Relaxed structures: Sc3RuCoGa4

Biaxial strain was applied to Sc3RuCoGa4 in the (0001) plane. Positive strain is tensile. The atoms and the rest of the lattice relaxed, so that the only stress is the imposed one.

Sc3RuCoGa4 (P-6), relaxed in PBEsol (VASP):
{"group": "P-6", "cell": {"a": 7.188, "c": 3.212}, "sites": [["Co", "1b", 0, 0, 0.5], ["Ga", "1f", "2/3", "1/3", 0.5], ["Ga", "3k", 0.0536, 0.3863, 0.5], ["Ru", "1c", "1/3", "2/3", 0], ["Sc", "3j", 0.3051, 0.2634, 0]]}

Sc3RuCoGa4 (P-6), -0.8% biaxial strain in the (0001) plane, relaxed in r2SCAN (VASP):
{"group": "P-6", "cell": {"a": 7.17, "c": 3.28}, "sites": [["Co", "1b", 0, 0, 0.5], ["Ga", "1f", "2/3", "1/3", 0.5], ["Ga", "3k", 0.0559, 0.3872, 0.5], ["Ru", "1c", "1/3", "2/3", 0], ["Sc", "3j", 0.3065, 0.2622, 0]]}

Sc3RuCoGa4 (P-6), -0.8% biaxial strain in the (0001) plane, relaxed in PBEsol (VASP):
{"group": "P-6", "cell": {"a": 7.13, "c": 3.243}, "sites": [["Co", "1b", 0, 0, 0.5], ["Ga", "1f", "2/3", "1/3", 0.5], ["Ga", "3k", 0.0544, 0.3862, 0.5], ["Ru", "1c", "1/3", "2/3", 0], ["Sc", "3j", 0.3061, 0.2628, 0]]}

Sc3RuCoGa4 (P-6), -1.6% biaxial strain in the (0001) plane, relaxed in r2SCAN (VASP):
{"group": "P-6", "cell": {"a": 7.112, "c": 3.312}, "sites": [["Co", "1b", 0, 0, 0.5], ["Ga", "1f", "2/3", "1/3", 0.5], ["Ga", "3k", 0.0569, 0.387, 0.5], ["Ru", "1c", "1/3", "2/3", 0], ["Sc", "3j", 0.3075, 0.2614, 0]]}

Sc3RuCoGa4 (P-6), -1.6% biaxial strain in the (0001) plane, relaxed in PBEsol (VASP):
{"group": "P-6", "cell": {"a": 7.073, "c": 3.277}, "sites": [["Co", "1b", 0, 0, 0.5], ["Ga", "1f", "2/3", "1/3", 0.5], ["Ga", "3k", 0.0555, 0.3863, 0.5], ["Ru", "1c", "1/3", "2/3", 0], ["Sc", "3j", 0.307, 0.2618, 0]]}

Sc3RuCoGa4 (P-6), -2.4% biaxial strain in the (0001) plane, relaxed in r2SCAN (VASP):
{"group": "P-6", "cell": {"a": 7.055, "c": 3.349}, "sites": [["Co", "1b", 0, 0, 0.5], ["Ga", "1f", "2/3", "1/3", 0.5], ["Ga", "3k", 0.0581, 0.387, 0.5], ["Ru", "1c", "1/3", "2/3", 0], ["Sc", "3j", 0.3084, 0.2604, 0]]}

Sc3RuCoGa4 (P-6), -2.4% biaxial strain in the (0001) plane, relaxed in PBEsol (VASP):
{"group": "P-6", "cell": {"a": 7.015, "c": 3.316}, "sites": [["Co", "1b", 0, 0, 0.5], ["Ga", "1f", "2/3", "1/3", 0.5], ["Ga", "3k", 0.0571, 0.3867, 0.5], ["Ru", "1c", "1/3", "2/3", 0], ["Sc", "3j", 0.3077, 0.2605, 0]]}

Sc3RuCoGa4 (P-6), -2.4% biaxial strain in the (0001) plane, other dimensions held, relaxed in r2SCAN (VASP):
{"group": "P-6", "cell": {"a": 7.055, "c": 3.249}, "sites": [["Co", "1b", 0, 0, 0.5], ["Ga", "1f", "2/3", "1/3", 0.5], ["Ga", "3k", 0.0544, 0.3858, 0.5], ["Ru", "1c", "1/3", "2/3", 0], ["Sc", "3j", 0.3082, 0.263, 0]]}

Sc3RuCoGa4 (P-6), -2.4% biaxial strain in the (0001) plane, other dimensions held, relaxed in PBEsol (VASP):
{"group": "P-6", "cell": {"a": 7.015, "c": 3.212}, "sites": [["Co", "1b", 0, 0, 0.5], ["Ga", "1f", "2/3", "1/3", 0.5], ["Ga", "3k", 0.0531, 0.3851, 0.5], ["Ru", "1c", "1/3", "2/3", 0], ["Sc", "3j", 0.3078, 0.2634, 0]]}
